Relaxed point defects in Y2Si4CN6 (P21/c)

Each is one defect in a periodic cell, named by the atoms that it adds and removes. Nearby atoms may have rearranged, and its site needn't be the most stable one. Unless it was free, the lattice is the bulk crystal's, which may come from another functional.

B in place of one Si atom (BC8N48Si31Y16, charge -1), loosely relaxed in r2SCAN:
104
Lattice="5.9215 -9.9218 -0.0008 -5.9215 -9.9218 0.0008 5.872 0 -10.3291" pbc="T T T"
N 5.877 -17.768 -10.307
N 5.886 -7.85 -10.311
N 3.082 -7.118 -10.22
N 9.015 -7.075 -10.224
Si 7.431 -12.055 -9.577
Y 4.467 -14.02 -9.505
Si 1.471 -12.022 -9.516
Y 4.421 -4.074 -9.549
Y 4.316 -10.594 -9.362
Y 10.232 -10.569 -9.373
N 1.967 -10.357 -9.281
N 7.891 -10.375 -9.294
N 6.256 -15.417 -8.909
N 6.248 -5.494 -8.913
Si 5.986 -17.14 -8.69
Si 5.987 -7.217 -8.689
Si 3.064 -7.01 -8.505
Si 8.986 -7.001 -8.507
N 3.03 -5.324 -8.054
N 3.026 -15.24 -8.041
N 4.539 -17.485 -7.789
Si 7.34 -14.677 -7.756
C 1.321 -12.816 -7.785
C 7.257 -12.817 -7.804
Si 7.394 -9.732 -7.758
N 4.54 -7.565 -7.789
Si 1.406 -14.682 -7.747
N 4.271 -12.531 -7.707
Si 1.472 -9.723 -7.741
C 1.562 -7.854 -7.706
C 7.485 -7.86 -7.718
N 4.272 -2.609 -7.712
N -0.148 -10.278 -7.465
N 5.777 -10.286 -7.449
Si -0.178 -11.96 -6.991
Si 5.747 -11.974 -6.99
Si 2.819 -12.188 -6.809
Si 2.824 -2.262 -6.815
N 2.55 -10.465 -6.581
N 8.476 -10.458 -6.591
N 0.92 -15.324 -6.207
N 0.927 -5.385 -6.215
Y 4.498 -15.531 -6.129
Y 4.503 -5.598 -6.146
Y -1.567 -9.064 -5.996
Y 4.332 -9.059 -6.003
Si 1.406 -7.051 -5.98
Si 7.329 -7.066 -5.983
N 5.711 -12.069 -5.266
N -0.21 -12.02 -5.272
N 2.919 -12.827 -5.197
N 2.927 -2.885 -5.188
N 2.945 -16.969 -5.147
N 6.074 -7.806 -5.06
N 0.121 -7.737 -5.061
N 2.945 -7.042 -5.148
Si -1.453 -12.776 -4.35
Si 4.436 -12.779 -4.316
Y 1.572 -10.861 -4.257
Y 7.431 -10.781 -4.328
Y 1.35 -4.294 -4.176
N 4.935 -14.448 -4.111
Y 1.423 -14.241 -4.112
N 4.964 -4.517 -4.119
N -2.611 -9.386 -3.739
N 3.314 -9.387 -3.742
Si 3.045 -17.579 -3.519
Si 3.046 -7.665 -3.523
Si 0.118 -7.863 -3.346
Si 6.039 -7.88 -3.34
N 0.093 -9.556 -2.9
N 6.001 -9.566 -2.867
N 1.593 -17.217 -2.629
C -1.586 -11.993 -2.621
C 4.22 -12.027 -2.58
Si 4.376 -10.157 -2.572
Si -1.516 -10.128 -2.591
N 1.597 -7.315 -2.63
C 4.54 -7.025 -2.554
Si 4.46 -5.159 -2.586
Si -1.492 -5.125 -2.556
N 1.434 -12.331 -2.491
C -1.387 -7.013 -2.538
N 1.328 -2.343 -2.537
N 2.842 -4.594 -2.29
N 2.849 -14.436 -2.233
B 2.773 -12.881 -1.825
Si -3.109 -12.83 -1.825
Si -0.054 -12.639 -1.651
Si -0.152 -2.69 -1.654
N -0.382 -14.361 -1.421
N -0.356 -4.423 -1.43
N -2.006 -9.489 -1.053
N 3.895 -9.469 -1.048
Y 1.561 -9.298 -0.99
Y -4.357 -9.248 -0.972
Y 1.461 -15.674 -0.83
Si -1.523 -7.824 -0.818
Si 4.395 -7.811 -0.823
Y 1.399 -5.826 -0.845
N 2.764 -12.793 -0.232
N -3.131 -12.737 -0.106
N -0.013 -12.009 -0.026
N -0.014 -2.073 -0.023

B in place of one Si atom (BC8N48Si31Y16, charge +1), loosely relaxed in r2SCAN:
104
Lattice="5.9215 -9.9218 -0.0008 -5.9215 -9.9218 0.0008 5.872 0 -10.3291" pbc="T T T"
N 5.87 -17.836 -10.288
N 5.851 -7.889 -10.306
N 8.947 -7.356 -10.263
N 5.924 -2.045 -10.303
N 3.172 -6.86 -10.193
Y 4.518 -13.949 -9.567
Si 1.534 -12.009 -9.488
Si 7.403 -12.01 -9.512
Y 4.371 -4.192 -9.451
Y 10.228 -10.64 -9.357
Y 4.349 -10.472 -9.39
N 7.886 -10.354 -9.254
N 2.015 -10.345 -9.248
N 6.233 -15.438 -8.877
N 6.189 -5.53 -8.901
Si 5.975 -17.167 -8.673
Si 5.95 -7.251 -8.685
Si 8.954 -7.069 -8.578
Si 3.045 -6.984 -8.47
N 2.978 -15.257 -8.271
N 2.976 -5.344 -7.877
N 4.507 -17.436 -7.78
Si 1.387 -14.686 -7.823
C 1.344 -12.832 -7.807
C 7.246 -12.835 -7.794
N 4.29 -12.462 -7.846
N 4.507 -7.616 -7.796
Si 7.273 -14.709 -7.669
Si 1.48 -9.744 -7.714
Si 7.405 -9.719 -7.724
C 1.549 -7.869 -7.693
C 7.476 -7.857 -7.709
N 4.284 -2.644 -7.691
N -0.143 -10.305 -7.432
N 5.796 -10.267 -7.397
Si 5.749 -11.969 -7.066
Si -0.154 -12 -6.992
Si 2.865 -12.222 -6.883
Si 2.834 -2.284 -6.813
N 8.497 -10.476 -6.584
N 2.544 -10.524 -6.536
Y 4.303 -15.41 -6.362
N 0.982 -15.283 -6.25
Y 4.527 -5.651 -6.094
N 0.744 -5.433 -6.108
Y 4.316 -9.063 -5.993
Y -1.589 -9.019 -6.039
Si 7.333 -7.027 -6.002
Si 1.385 -7.096 -5.942
N 3.204 -13.117 -5.415
N 5.7 -12.242 -5.375
N -0.133 -12.142 -5.272
N 2.958 -16.879 -5.155
N 2.924 -2.884 -5.171
N 6.046 -7.703 -5.09
N 2.944 -7.056 -5.14
N 0.276 -8.048 -5.022
B 4.521 -12.869 -4.828
Y 7.475 -10.788 -4.391
Si -1.444 -12.794 -4.348
Y 1.381 -10.613 -4.35
Y 1.404 -14.162 -4.234
N 4.973 -4.531 -4.103
Y 1.27 -4.141 -4.14
N -2.584 -9.353 -3.797
N 3.302 -9.435 -3.762
Si 3.057 -17.549 -3.544
N 4.838 -13.464 -3.511
Si 3.05 -7.686 -3.519
Si 6.047 -7.89 -3.384
Si 0.146 -7.873 -3.313
N 6.008 -9.61 -3.037
N 0.06 -9.519 -2.757
Si 4.433 -10.245 -2.702
N 1.602 -17.307 -2.628
N 1.366 -12.226 -2.583
C 4.394 -12.222 -2.555
C -1.601 -11.951 -2.635
Si -1.56 -10.073 -2.573
N 1.619 -7.314 -2.61
C -1.355 -6.899 -2.623
Si 4.46 -5.167 -2.577
C 4.56 -7.061 -2.536
N 1.366 -2.298 -2.492
Si -1.513 -5.002 -2.43
N 2.844 -4.58 -2.284
N 2.757 -14.54 -2.2
Si -3.075 -12.812 -1.818
Si 2.776 -12.84 -1.789
Si -0.093 -12.58 -1.681
Si -0.036 -2.731 -1.537
N -0.373 -14.312 -1.431
N -0.335 -4.461 -1.279
N 3.993 -9.644 -1.126
N -2.135 -9.368 -1.083
Y -4.455 -9.424 -1.018
Y 1.607 -9.276 -0.95
Y 1.331 -15.825 -0.861
Si 4.408 -7.949 -0.849
Si -1.55 -7.729 -0.82
Y 1.453 -5.851 -0.803
N -3.087 -12.695 -0.115
N 2.82 -12.682 -0.088
N 0.023 -11.942 -0.065

B in place of one Si atom (BC8N48Si31Y16, charge +3), loosely relaxed in r2SCAN:
104
Lattice="5.9215 -9.9218 -0.0008 -5.9215 -9.9218 0.0008 5.872 0 -10.3291" pbc="T T T"
N 5.907 -17.727 -10.298
N 3.06 -7.181 -10.252
N 5.814 -2.104 -10.28
N 9.123 -6.848 -10.203
Y 4.342 -14.168 -9.482
Si 1.438 -12.033 -9.464
Y 4.545 -4.118 -9.466
Y 4.132 -10.663 -9.419
N 1.861 -10.354 -9.27
N 8.037 -10.396 -9.31
Y 10.346 -10.42 -9.295
Si 6.91 -11.661 -9.087
N 6.225 -5.504 -8.906
N 6.19 -15.425 -8.821
Si 5.975 -17.161 -8.654
Si 5.973 -7.252 -8.7
Si 3.056 -7.053 -8.538
Si 8.991 -6.992 -8.487
N 3.023 -5.331 -8.159
N 2.995 -15.276 -7.915
N 4.514 -17.578 -7.808
C 1.282 -12.852 -7.754
N 5.909 -10.515 -7.827
Si 7.5 -9.691 -7.778
N 4.531 -7.613 -7.801
Si 1.374 -14.721 -7.701
Si 7.347 -14.709 -7.738
C 7.221 -12.862 -7.696
Si 1.463 -9.724 -7.704
C 1.56 -7.865 -7.699
C 7.479 -7.867 -7.743
N 4.231 -2.581 -7.717
N 4.237 -12.643 -7.65
N -0.13 -10.29 -7.354
Si -0.208 -11.986 -6.956
Si 5.677 -12.043 -6.94
Si 2.787 -12.232 -6.786
Si 2.807 -2.242 -6.78
N 2.582 -10.493 -6.602
N 8.461 -10.432 -6.561
Y 4.413 -5.63 -6.158
N 6.732 -5.486 -6.206
N 1.048 -5.402 -6.16
Y 4.561 -15.572 -6.122
Y 4.354 -9.127 -5.988
Si 1.448 -7.095 -5.968
Si 7.337 -7.119 -5.99
Y -1.549 -9.067 -5.941
N 5.552 -11.795 -5.254
N 2.954 -16.928 -5.154
N -0.219 -12.098 -5.246
N 3 -7.189 -5.168
N 2.844 -12.816 -5.14
N 6.176 -7.999 -5.064
N 0.134 -7.725 -5.058
N 2.886 -2.835 -5.15
Si 4.39 -12.726 -4.363
Si -1.492 -12.789 -4.327
Y 1.522 -10.842 -4.346
Y 7.451 -10.696 -4.313
Y 1.304 -14.349 -4.229
N 4.934 -14.354 -4.091
N 4.881 -4.544 -4.118
Y 1.398 -4.297 -4.145
N 3.376 -9.459 -3.701
N -2.601 -9.351 -3.719
Si 3.066 -17.541 -3.527
Si 3.083 -7.716 -3.516
Si 0.142 -7.877 -3.349
Si 6.095 -7.862 -3.344
N 0.1 -9.585 -2.927
N 6.104 -9.504 -2.766
N 1.615 -17.136 -2.662
C -1.619 -11.997 -2.599
C 4.307 -11.86 -2.581
Si -1.514 -10.131 -2.594
N 1.638 -7.379 -2.625
C 4.567 -7.022 -2.57
Si 4.415 -5.171 -2.572
Si -1.47 -5.12 -2.556
N 1.29 -12.457 -2.528
Si 4.503 -9.971 -2.483
C -1.349 -6.993 -2.541
N 1.316 -2.334 -2.526
N 2.804 -4.589 -2.256
N 2.791 -14.526 -2.202
B 2.466 -13.149 -2.071
Si -3.115 -12.824 -1.796
Si -0.159 -12.679 -1.605
N 3.439 -12.192 -1.608
Si -0.01 -2.713 -1.536
N -0.447 -14.38 -1.372
N -0.393 -4.389 -1.4
N -1.966 -9.501 -1.048
Y 1.56 -9.376 -1.029
N 3.911 -9.373 -0.986
Y -4.289 -9.179 -0.945
Y 1.382 -5.896 -0.868
Y 1.337 -15.799 -0.795
Si -1.493 -7.833 -0.823
Si 4.42 -7.718 -0.802
N -3.142 -12.683 -0.077
N -0.016 -11.981 -0.025
N 0.055 -7.849 -0.005

B in place of one Si atom (BC8N48Si31Y16, atomic moments summing to 0.5 μB), loosely relaxed in r2SCAN:
104
Lattice="5.9215 -9.9218 -0.0008 -5.9215 -9.9218 0.0008 5.872 0 -10.3291" pbc="T T T"
N 5.882 -17.82 -10.313
N 5.897 -7.883 -10.267
N 3.065 -7.106 -10.221
N 9.047 -7.027 -10.211
Y 4.468 -14.039 -9.478
Si 1.489 -12.011 -9.515
Si 7.412 -12.003 -9.513
Y 4.472 -4.073 -9.478
Y 10.244 -10.535 -9.352
Y 4.32 -10.567 -9.343
N 1.976 -10.347 -9.278
N 7.896 -10.34 -9.262
N 6.29 -15.439 -8.97
N 6.279 -5.497 -8.91
Si 5.994 -17.154 -8.697
Si 6.001 -7.217 -8.666
Si 3.057 -6.992 -8.504
Si 9.001 -6.995 -8.491
N 3.059 -15.245 -7.987
N 3.035 -5.309 -8.038
N 4.547 -17.509 -7.784
Si 7.33 -14.677 -7.785
C 1.328 -12.815 -7.791
C 7.245 -12.81 -7.801
N 4.537 -7.548 -7.792
Si 1.434 -14.681 -7.74
N 4.274 -12.505 -7.721
Si 1.476 -9.715 -7.74
Si 7.398 -9.711 -7.726
C 1.567 -7.85 -7.697
C 7.492 -7.849 -7.698
N 4.274 -2.581 -7.711
N -0.135 -10.272 -7.425
N 5.783 -10.276 -7.423
Si -0.169 -11.962 -6.989
Si 5.749 -11.971 -6.989
Si 2.828 -12.184 -6.818
Si 2.823 -2.254 -6.818
N 2.552 -10.463 -6.584
N 8.472 -10.456 -6.562
N 0.883 -5.373 -6.251
N 0.939 -15.317 -6.201
Y 4.502 -5.614 -6.131
Y 4.472 -15.641 -6.037
Y 4.318 -9.043 -6.028
Si 7.301 -7.073 -5.972
Si 1.392 -7.023 -5.987
Y -1.584 -9.063 -5.944
N -0.185 -12.079 -5.273
N 5.744 -12.104 -5.272
N 2.929 -12.805 -5.192
N 2.93 -2.889 -5.201
N 2.872 -17.118 -5.064
N 0.092 -7.667 -5.05
N 5.988 -7.747 -5.085
N 2.912 -6.996 -5.122
Si -1.462 -12.778 -4.355
Si 4.46 -12.788 -4.35
Y 1.545 -10.808 -4.347
Y 7.439 -10.809 -4.332
Y 1.365 -14.226 -4.186
Y 1.366 -4.293 -4.224
N 4.936 -14.452 -4.091
N 4.947 -4.516 -4.112
B 2.677 -17.825 -3.767
N 3.328 -9.379 -3.78
N -2.689 -9.291 -3.707
Si 3.064 -7.663 -3.52
Si 6.044 -7.881 -3.372
Si 0.146 -7.866 -3.347
N 0.049 -9.563 -2.979
N 6.001 -9.566 -2.902
N 1.682 -17.317 -2.766
C -1.635 -11.959 -2.639
C 4.304 -11.983 -2.628
Si -1.566 -10.074 -2.613
Si 4.386 -10.117 -2.601
N 1.631 -7.384 -2.595
Si 4.449 -5.151 -2.578
N 1.338 -12.255 -2.533
C 4.571 -7.016 -2.539
Si -1.473 -5.134 -2.544
N 1.329 -2.351 -2.54
C -1.149 -6.943 -2.369
N 2.825 -14.52 -2.262
N 2.826 -4.602 -2.294
Si -3.118 -12.837 -1.825
Si 2.809 -12.826 -1.813
Si -0.123 -12.597 -1.651
Si -0.118 -2.676 -1.639
N -0.388 -14.323 -1.426
N -0.393 -4.391 -1.385
N 3.864 -9.469 -1.071
N -1.988 -9.478 -1.049
Y -4.329 -9.293 -1.018
Y 1.517 -9.343 -0.996
Y 1.382 -15.829 -0.923
Si -1.516 -7.828 -0.768
Si 4.387 -7.816 -0.817
Y 1.392 -5.855 -0.845
N -3.118 -12.734 -0.108
N 2.82 -12.691 -0.103
N 0.011 -11.956 -0.039
N 0.004 -2.037 -0.027

B in place of one Si atom (BC8N48Si31Y16, charge +2, atomic moments summing to 0.7 μB), loosely relaxed in r2SCAN:
104
Lattice="5.9215 -9.9218 -0.0008 -5.9215 -9.9218 0.0008 5.872 0 -10.3291" pbc="T T T"
N 5.872 -17.754 -10.299
N 5.893 -7.881 -10.318
N 5.79 -2.057 -10.326
N 3.062 -7.136 -10.232
N 9.097 -6.854 -10.208
Si 7.419 -12.116 -9.53
Si 1.433 -12.022 -9.516
Y 4.462 -4.093 -9.452
Y 4.275 -14.198 -9.397
Y 4.271 -10.521 -9.319
N 8.024 -10.487 -9.309
N 1.91 -10.358 -9.272
Y 10.36 -10.375 -9.278
N 6.186 -15.42 -8.86
N 6.251 -5.517 -8.927
Si 5.97 -17.157 -8.675
Si 5.986 -7.247 -8.698
Si 3.052 -7.024 -8.513
Si 8.979 -7.019 -8.492
N 3.01 -5.342 -8.055
N 3.004 -15.3 -7.898
N 4.515 -17.592 -7.819
C 1.323 -12.843 -7.788
C 7.25 -12.834 -7.791
Si 7.433 -9.777 -7.796
C 7.487 -7.906 -7.756
N 4.533 -7.58 -7.806
Si 1.379 -14.717 -7.734
Si 7.321 -14.688 -7.75
N 4.273 -12.547 -7.75
Si 1.48 -9.718 -7.711
C 1.555 -7.858 -7.701
N 4.292 -2.59 -7.68
N 5.804 -10.308 -7.521
N -0.1 -10.295 -7.31
Si 5.751 -11.982 -7.03
Si -0.147 -11.999 -6.936
Si 2.833 -12.2 -6.845
Si 2.831 -2.251 -6.811
N 2.609 -10.467 -6.606
N 8.477 -10.458 -6.582
Y 4.435 -5.604 -6.156
N 6.769 -5.471 -6.226
N 0.938 -5.389 -6.204
Y 4.544 -15.603 -6.095
Y 4.391 -9.053 -6.027
Si 1.416 -7.053 -5.977
Si 7.33 -7.123 -6.007
Y -1.58 -9.067 -5.95
N 5.717 -12.054 -5.304
N 2.903 -12.794 -5.203
N -0.087 -12.184 -5.202
N 2.949 -2.871 -5.187
N 2.932 -16.949 -5.146
N 6.12 -7.882 -5.053
N 0.12 -7.72 -5.059
N 2.945 -7.03 -5.145
Si -1.447 -12.817 -4.351
Si 4.447 -12.77 -4.407
Y 1.673 -10.774 -4.4
Y 1.364 -14.328 -4.318
Y 7.411 -10.732 -4.335
Y 1.343 -4.262 -4.236
N 4.92 -14.41 -4.098
N 4.955 -4.545 -4.089
N 3.372 -9.346 -3.786
N -2.633 -9.362 -3.731
Si 3.033 -17.551 -3.514
Si 3.053 -7.649 -3.528
Si 0.132 -7.894 -3.351
Si 6.07 -7.836 -3.331
N 0.097 -9.63 -2.958
N 6.06 -9.506 -2.815
C 4.238 -11.853 -2.655
N 1.6 -17.143 -2.624
C -1.691 -11.976 -2.645
Si -1.538 -10.105 -2.605
Si 4.435 -9.993 -2.578
N 1.608 -7.393 -2.608
C 4.545 -7.002 -2.556
Si 4.388 -5.171 -2.593
Si -1.517 -5.135 -2.571
N 1.216 -2.369 -2.558
C -1.373 -7.016 -2.543
N 2.767 -14.482 -2.318
N 2.819 -11.991 -2.338
N 2.767 -4.603 -2.335
Si 2.674 -2.937 -1.847
B 2.677 -13.24 -1.559
Si -0.21 -2.697 -1.613
N -0.501 -14.321 -1.358
Si -0.553 -12.651 -1.413
N -0.482 -4.408 -1.376
N -1.991 -9.494 -1.056
Y 1.527 -9.4 -0.993
N 3.871 -9.394 -1.04
Y -4.328 -9.172 -0.956
Y 1.327 -5.881 -0.882
Y 1.423 -15.652 -0.754
Si -1.521 -7.825 -0.821
Si 4.387 -7.735 -0.815
N 2.469 -13.253 -0.148
N -3.172 -12.749 -0.132
N 0.067 -11.797 -0.13
